Relaxed structures from a DFT study of an O vacancy near the interface of ZrO2/SiO2 on Si(001)

They can include metastable forms and reference structures, such as a clean host or a free molecule. Learned potentials proposed many of the starting structures, and made any amorphous part.

A periodic cell (H8O259Si244Zr66), relaxed in HSE06:
577
Lattice="10.8885 10.8885 0 -10.8885 10.8885 0 1.0815 -0.3679 38.1182" pbc="T T T"
O -2.561 8.096 0.236
O -8.028 13.597 0.172
O 2.859 13.597 0.175
O -2.563 18.986 0.234
Si -1.422 9.251 0.293
Si -6.852 14.721 0.304
Si 4.036 14.721 0.306
Si -1.422 20.14 0.291
Si 1.6 1.711 0.431
Si 2.008 7.036 0.391
Si 1.6 12.599 0.434
Si 2.009 17.924 0.39
Si -3.682 6.958 0.52
Si -6.779 9.372 0.455
Si 4.109 9.371 0.457
Si -3.682 17.847 0.519
Si -1.708 3.556 0.644
Si -3.379 12.668 0.595
Si 7.509 12.668 0.596
Si -1.707 14.444 0.643
Si 0.248 8.129 1.571
Si -8.059 10.926 1.644
Si 2.829 10.926 1.647
Si 0.248 19.018 1.569
Si 3.027 5.441 1.736
Si -2.409 10.888 1.74
Si 8.481 10.887 1.739
Si -5.215 13.65 1.68
Si 5.674 13.65 1.683
Si 3.026 16.33 1.736
Si -2.578 5.368 1.826
Si -5.251 8.174 1.775
Si 5.638 8.173 1.776
Si -2.577 16.257 1.824
Si 0.106 2.74 1.874
Si 0.105 13.629 1.876
Si -1.1 6.776 3.02
Si -9.359 9.516 3.022
Si 1.529 9.516 3.024
Si -6.616 12.25 3.001
Si 4.272 12.25 3.004
Si -1.099 17.665 3.019
Si 1.562 4.138 3.088
Si -6.549 6.781 3.149
Si -3.854 9.554 3.074
Si 7.035 9.553 3.074
Si 1.561 15.028 3.09
Si -1.103 1.274 3.214
Si -3.964 4.089 3.182
Si 4.341 6.779 3.15
Si -1.106 12.163 3.216
Si -3.963 14.978 3.179
Si -2.482 8.146 4.395
Si -7.977 8.173 4.41
Si 2.912 8.171 4.41
Si -5.26 10.899 4.41
Si 5.63 10.897 4.409
Si -7.959 13.609 4.401
Si 2.929 13.61 4.402
Si -2.481 19.034 4.395
Si -2.538 2.69 4.46
Si 0.215 5.468 4.462
Si -10.632 10.816 4.519
Si 0.255 10.817 4.52
Si -2.542 13.581 4.461
Si 0.213 16.358 4.463
Si -5.247 5.448 4.56
Si -5.245 16.333 4.56
Si -1.155 4.073 5.796
Si 4.254 4.059 5.829
Si -3.832 6.817 5.827
Si 1.568 6.824 5.804
Si -6.605 9.526 5.786
Si -1.153 9.478 5.822
Si 4.286 9.524 5.786
Si -9.281 12.24 5.81
Si -3.91 12.237 5.806
Si 1.605 12.241 5.811
Si 6.983 12.233 5.804
Si -1.158 14.963 5.798
Si 4.251 14.951 5.828
Si -3.83 17.703 5.827
Si 1.566 17.716 5.804
Si -1.15 20.365 5.821
Si -2.528 10.871 7.136
Si 8.364 10.866 7.137
Si 0.215 2.709 7.155
Si -2.496 5.43 7.187
Si 2.914 5.452 7.158
Si 0.206 8.137 7.191
Si -5.228 8.174 7.161
Si 5.662 8.169 7.161
Si -7.939 10.887 7.189
Si 2.951 10.887 7.185
Si -5.258 13.594 7.176
Si 0.211 13.598 7.155
Si 5.637 13.598 7.165
Si -2.497 16.319 7.194
Si 2.908 16.344 7.16
Si 0.206 19.028 7.195
Si -1.17 1.342 8.498
Si -3.889 4.064 8.521
Si 1.568 4.093 8.511
Si -6.596 6.794 8.514
Si 4.295 6.79 8.516
Si -9.319 9.512 8.53
Si -3.865 9.535 8.524
Si 1.571 9.509 8.524
Si 7.029 9.524 8.524
Si -1.174 12.232 8.5
Si -3.893 14.951 8.527
Si 1.557 14.986 8.512
Si -1.146 6.787 8.565
Si -6.583 12.243 8.567
Si 4.314 12.247 8.551
Si -1.144 17.678 8.57
Si 2.939 2.761 9.882
Si -5.241 5.43 9.882
Si 0.222 5.421 9.904
Si 5.643 5.425 9.892
Si -7.936 8.162 9.89
Si -2.525 8.17 9.899
Si 2.954 8.161 9.886
Si 8.365 8.161 9.912
Si 0.168 10.849 9.854
Si -5.199 10.883 9.911
Si 5.696 10.886 9.893
Si 11.054 10.852 9.861
Si -2.543 13.575 9.882
Si 8.35 13.576 9.876
Si 2.947 13.655 9.86
Si 0.213 16.31 9.918
Si 1.541 1.36 11.129
Si 1.56 12.247 11.1
Si -1.186 4.061 11.207
Si -3.908 6.813 11.233
Si 1.587 6.801 11.246
Si 6.985 6.795 11.248
Si -6.537 9.503 11.249
Si 4.358 9.512 11.228
Si -1.203 14.949 11.223
Si 4.309 4.086 11.307
Si -1.183 9.522 11.293
Si 9.704 9.526 11.301
Si -3.864 12.227 11.319
Si 7.032 12.219 11.306
Si 4.31 14.98 11.288
Si 1.591 17.689 11.252
Si -7.928 10.952 12.444
Si 2.972 10.957 12.428
Si 0.14 2.628 12.5
Si -2.519 5.472 12.546
Si 0.169 13.517 12.463
Si 2.955 5.496 12.646
Si 0.224 8.158 12.606
Si -2.55 16.329 12.598
Si 2.975 16.388 12.646
Si 0.221 19.044 12.607
Si -5.215 8.138 12.692
Si 5.679 8.154 12.667
Si -2.558 10.832 12.73
Si 8.329 10.835 12.744
Si -5.215 13.598 12.692
Si 5.674 13.595 12.654
Si 1.51 4.027 13.747
Si 1.533 14.909 13.724
Si -9.225 9.58 13.787
Si 1.672 9.589 13.773
Si -3.843 4.123 13.942
Si -1.161 6.806 13.955
Si -6.619 12.191 13.969
Si -1.106 12.191 13.968
Si 4.285 12.19 13.951
Si 9.742 12.199 14.029
Si -1.156 17.681 13.951
Si 4.252 6.898 14.089
Si -3.873 14.992 14.053
Si 4.261 17.754 14.142
Si 7.007 9.449 14.184
Si -3.889 9.463 14.181
Si 2.606 2.509 15.108
Si 0.018 5.16 15.106
Si 2.628 13.398 15.091
Si 0.055 16.05 15.084
Si 0.553 0.163 15.208
Si -2.241 2.997 15.246
Si 3.284 8.763 15.249
Si 0.57 11.06 15.195
Si -2.16 13.847 15.228
Si -4.96 5.676 15.327
Si -7.607 8.756 15.265
Si -5.793 10.387 15.262
Si 5.102 10.386 15.253
Si 5.859 5.741 15.352
Si -2.651 7.838 15.495
Si 8.252 7.811 15.5
O 1.558 1.374 15.633
O 1.572 12.273 15.62
O -1.087 4.078 15.714
O -1.037 14.959 15.689
O -3.823 6.749 15.791
O 7.065 6.741 15.804
H 0.801 5.787 16.192
H 0.847 16.669 16.169
O 3.056 14.211 16.426
O 3.007 3.325 16.453
O 0.339 10.25 16.604
O -2.714 13.113 16.576
O 7.893 13.298 16.578
O 0.323 21.128 16.614
O 2.51 8.655 16.723
H -5.508 10.811 16.663
H 5.379 10.816 16.654
O 5.418 15.936 16.732
O 2.509 19.549 16.74
O 5.139 5.357 16.76
O -1.988 8.108 16.983
O -1.946 18.936 16.981
Si 1.301 9.354 17.573
Si 1.302 20.256 17.588
Si 2.552 3.394 18.003
O -0.878 5.938 18.026
Si 2.696 14.227 18.001
O -4.362 14.47 18.025
O -0.764 16.798 18.049
O 1.022 3.986 18.124
Si -2.971 13.639 18.084
Si 7.641 13.82 18.105
Si 5.316 4.644 18.189
Si -1.107 7.527 18.229
O 0.342 8.238 18.237
O 1.204 14.907 18.201
Si 5.61 15.236 18.176
Si -1.065 18.378 18.237
O 0.356 19.145 18.276
O -1.767 3.544 18.537
O -1.574 14.368 18.532
O 2.626 1.919 18.631
O 2.663 12.725 18.566
O 4.062 14.873 18.641
O 3.817 4.2 18.663
Si -0.443 4.512 18.679
O -8.913 10.273 18.745
Si -0.291 15.386 18.712
O 1.964 10.225 18.763
O -3.356 12.421 19.049
O 7.257 12.575 19.067
O -4.773 5.399 19.319
O 5.892 5.603 19.362
Si 2.065 11.627 19.568
Si -8.841 11.657 19.586
O -1.854 7.788 19.672
O -1.863 18.618 19.657
O 0.548 1.247 19.981
O 6.603 10.185 20.04
O 0.57 12.143 19.957
O -4.234 10.13 20.056
O -0.208 4.753 20.25
Si -3.337 11.469 20.338
Si 7.451 11.56 20.308
O -0.137 15.633 20.293
O 9.052 11.277 20.435
O -1.755 11.143 20.556
Si -4.493 5.185 20.896
O -7.958 11.495 20.925
O 2.943 11.493 20.914
Si -4.521 16.122 20.869
Si -0.551 1.062 21.123
Si -0.483 11.927 21.139
O -3.067 15.479 21.129
O -3.066 4.564 21.288
Si -1.682 8.025 21.273
Si -1.683 18.896 21.251
Zr -4.915 8.839 21.369
Zr 5.978 8.862 21.354
O -4.551 6.684 21.526
O -5.597 15.08 21.525
O 5.272 15.07 21.523
O 6.356 6.698 21.578
O -0.503 19.855 21.596
O -0.516 8.982 21.671
O -3.811 12.131 21.725
O 7.035 12.17 21.736
O 3.262 5.79 21.766
O 3.253 16.679 21.757
Zr -1.142 4.498 21.906
Zr -1.175 15.375 21.885
O -0.858 2.449 21.964
O -6.76 8.269 21.971
O 4.148 8.264 21.974
O 7.86 8.609 22.044
O -0.853 13.314 21.957
O -1.553 6.624 22.128
O -3.04 8.589 22.073
O -1.562 17.507 22.134
O 2.868 3.18 22.25
O 2.846 14.072 22.243
O 1.54 18.592 22.249
Si 3.904 4.4 22.29
O 1.557 7.714 22.251
Si 3.887 15.287 22.284
O 0.189 11.197 22.424
O 10.927 11.17 22.422
Si 3.026 7.214 22.474
Si 3.011 18.101 22.47
O -5.52 10.317 22.66
O 5.396 10.303 22.669
Zr -7.736 11.946 22.838
Zr 3.132 11.95 22.833
O 0.412 4.841 23.24
Zr 0.696 9.249 23.213
O 0.386 15.707 23.236
Zr 0.67 20.137 23.188
Zr -3.307 6.65 23.382
O -8.331 9.99 23.36
O 2.592 9.987 23.374
Zr -3.315 17.555 23.398
Zr -4.305 11.773 23.62
Zr 6.572 11.782 23.629
O -5.997 12.859 23.683
O 4.865 12.851 23.686
O 1.583 1.83 23.781
O 1.605 12.734 23.831
O 3.858 4.623 23.942
O -4.42 5.051 23.941
O 3.851 15.515 23.935
O -4.42 15.942 23.94
O -2.025 4.9 24.034
O -2.039 15.793 24.014
Zr -0.47 1.559 24.054
O 3.348 7.235 24.142
O -5.007 7.641 24.114
Zr -0.453 12.457 24.053
O -2.474 12.919 24.098
O 8.405 12.911 24.106
O 3.339 18.124 24.136
O 5.887 7.644 24.152
Zr -6.462 9.23 24.221
Zr 4.439 9.23 24.236
Zr 1.854 3.843 24.252
Zr 1.848 14.747 24.258
Zr -0.465 6.053 24.837
O 0.573 7.859 24.779
O -0.252 10.647 24.847
Zr -0.472 16.945 24.82
O 0.565 18.751 24.762
O -2.181 7.458 24.866
O 10.645 10.643 24.854
O -2.173 18.362 24.869
O -4.661 10.18 24.985
O 6.229 10.187 24.997
Zr 5.036 5.961 25.105
Zr -3.375 14.539 25.141
Zr 7.509 14.542 25.142
Zr 5.033 16.855 25.098
O -7.18 11.227 25.175
O 3.712 11.225 25.204
O 0.121 3.093 25.352
O 0.11 13.983 25.36
O 1.378 5.502 25.565
O -4.304 12.594 25.631
O 6.57 12.605 25.635
O 1.37 16.4 25.553
Zr -6.344 13.105 25.827
Zr 4.531 13.107 25.836
O 2.715 3.03 25.983
O 2.71 13.937 25.998
Zr 2.142 7.332 26.138
O -7.182 8.786 26.128
O 3.711 8.782 26.141
O -5.296 14.924 26.053
O 5.587 14.934 26.053
Zr 2.133 18.227 26.127
O -4.197 6.302 26.454
O 6.701 6.292 26.457
O 3.755 6.048 26.638
O -2.285 9.784 26.627
O 8.601 9.79 26.633
O 3.748 16.944 26.629
O -1.109 6.03 26.711
O -1.11 16.916 26.701
Zr -2.59 7.604 26.882
Zr 8.302 7.605 26.883
Zr -0.367 10.441 26.915
Zr 10.52 10.444 26.914
Zr -4.08 10.673 26.866
Zr 6.805 10.673 26.876
O 1.475 0.805 27.003
O -2.899 3.776 27.041
O 1.285 9.147 27.01
Zr -7.86 10.485 27.027
Zr 3.03 10.482 27.039
O 1.474 11.691 27.002
O -2.897 14.658 27.041
O 1.283 20.037 27.004
O -0.952 1.487 27.166
O -0.953 12.369 27.169
Zr 0.939 2.748 27.257
Zr 0.938 13.633 27.262
O -6.172 11.789 27.457
O 4.715 11.798 27.472
O -4.394 8.855 27.698
O 6.497 8.851 27.701
Zr -4.389 4.934 28.018
Zr -4.382 15.818 28.022
O -0.911 7.965 28.139
O -0.909 18.853 28.133
O 1.9 6.891 28.192
O 1.889 17.777 28.183
O -0.495 3.949 28.328
O -3.623 12.044 28.307
O 7.268 12.049 28.309
O -0.497 14.834 28.328
O 2.258 3.775 28.445
Zr -1.996 13.396 28.544
Zr 8.893 13.401 28.543
O 2.252 14.668 28.451
Zr 3.361 5.486 28.636
O -5.968 14.567 28.593
O 4.917 14.571 28.592
Zr 3.354 16.379 28.631
O -2.862 6.205 28.673
O -2.855 17.088 28.675
Zr -0.931 5.898 28.882
Zr -0.924 16.785 28.875
O -5.686 6.411 28.982
O 5.209 6.406 28.988
O -8.087 9.699 29.009
O 2.798 9.701 29.023
O -0.261 10.356 29.015
O 10.627 10.356 29.016
Zr 0.834 8.537 29.128
Zr 0.836 19.427 29.124
Zr -5.28 12.781 29.353
Zr 5.608 12.786 29.352
O 0.888 1.9 29.529
Zr -5.105 8.345 29.542
Zr 5.786 8.341 29.546
O 0.891 12.787 29.53
O -3.585 14.364 29.562
O 7.302 14.367 29.562
O -5.48 10.509 29.808
O 5.412 10.507 29.807
O -7.16 12.413 30.032
O 3.731 12.415 30.039
O 0.16 6.975 30.26
O 0.16 17.867 30.257
Zr 2.345 2.979 30.356
O -1.646 12.756 30.433
O 9.242 12.759 30.432
Zr 2.346 13.869 30.358
O 2.872 5.117 30.517
O 2.873 16.01 30.515
O -3.503 8.237 30.552
O 7.39 8.235 30.552
Zr -7.28 10.374 30.672
Zr 3.617 10.376 30.678
Zr 10.887 11.39 30.748
Zr -0.001 11.389 30.75
O -1.332 4.645 30.938
O -1.33 15.532 30.938
O 0.921 9.381 31.043
O 0.933 20.272 31.038
O -6.448 8.503 31.068
O 4.445 8.502 31.073
O -5.034 13.392 31.418
O 5.856 13.393 31.42
Zr -2.962 14.148 31.57
Zr 7.924 14.148 31.57
O 1.952 0.884 31.772
O 1.95 11.77 31.774
O 1.072 3.7 31.852
O 1.074 14.591 31.853
Si -3.173 8.434 32.119
Si 7.718 8.433 32.12
O 3.531 3.414 32.22
Si -0.295 4.51 32.156
O 3.532 14.304 32.22
Si -0.294 15.4 32.157
O -3.805 4.948 32.271
Zr 0.278 7.904 32.326
O -3.805 15.835 32.27
Zr 0.282 18.795 32.323
O 2.429 7.231 32.434
O -1.709 7.885 32.377
O 2.43 18.122 32.434
O -1.705 18.775 32.377
O -3.426 9.978 32.501
O 7.463 9.976 32.502
O -1.006 10.99 32.454
O 9.883 10.988 32.451
Zr 2.531 5.201 32.638
Zr 2.533 16.092 32.637
Si -6.052 13.502 32.687
Si 4.836 13.502 32.688
O 0.356 5.842 32.779
O -3.054 12.62 32.813
O 7.836 12.618 32.813
O 0.357 16.734 32.777
O -4.358 7.608 32.948
O 6.534 7.606 32.948
O -7.686 9.862 32.872
O 3.204 9.861 32.874
Si -2.472 11.153 33.108
Si 8.418 11.152 33.108
O -6.636 12.028 33.06
O 4.25 12.028 33.059
O 4.756 5.97 33.157
Zr -6.81 7.985 33.155
Zr 4.077 7.982 33.157
Si -8.145 11.387 33.158
Si 2.742 11.386 33.16
O 4.755 16.86 33.156
O -1.083 3.613 33.288
Si -4.49 5.961 33.291
Si 6.4 5.96 33.29
O -1.08 14.503 33.289
O -5.455 14.2 34.036
O 5.433 14.199 34.037
O 0.298 8.722 34.134
O 0.3 19.611 34.132
O 1.925 0.799 34.483
O 1.926 11.686 34.486
O 2.437 5.232 34.596
O 2.438 16.121 34.595
O -3.683 5.85 34.703
O -2.615 10.971 34.73
O 8.276 10.971 34.73
O -3.68 16.736 34.702
Si -0.881 3.447 34.94
Si -0.88 14.335 34.941
O 3.42 7.634 35.008
O 3.421 18.524 35.007
O 0.639 2.889 35.3
O 0.64 13.776 35.301
O -1.621 18.351 35.449
O 3.497 2.527 35.53
O -1.246 4.911 35.507
O -1.623 7.463 35.451
O -2.071 13.396 35.456
O 3.497 13.414 35.531
O 8.816 13.397 35.456
O -1.244 15.799 35.508
Si 1.968 1.945 35.638
Si 2.449 6.472 35.632
Si -0.133 8.14 35.568
Si 1.968 12.832 35.641
Si -5.768 13.677 35.563
Si 5.121 13.675 35.564
Si 2.45 17.361 35.631
Si -0.132 19.029 35.566
Si -2.396 6.059 35.681
O -4.669 12.464 35.703
O 6.22 12.462 35.702
Si -2.394 16.947 35.68
Si -3.058 12.139 35.752
Si 7.831 12.139 35.752
O 0.945 6.994 35.926
O 0.947 17.884 35.925
O -0.083 9.21 36.818
O -5.449 14.668 36.821
O 5.44 14.666 36.822
O -0.083 20.099 36.816
O 1.887 1.236 37.094
O 2.875 5.899 37.092
O 1.887 12.124 37.096
O 2.876 16.787 37.09
O -3.025 5.997 37.176
O -3.025 16.886 37.174
O -2.728 11.678 37.255
O 8.161 11.678 37.255
H -0.15 3.613 37.432
H -5.048 9.577 37.365
H 5.84 9.577 37.367
H -0.148 14.5 37.431
O -6.781 7.875 38.096
O 4.107 7.875 38.097
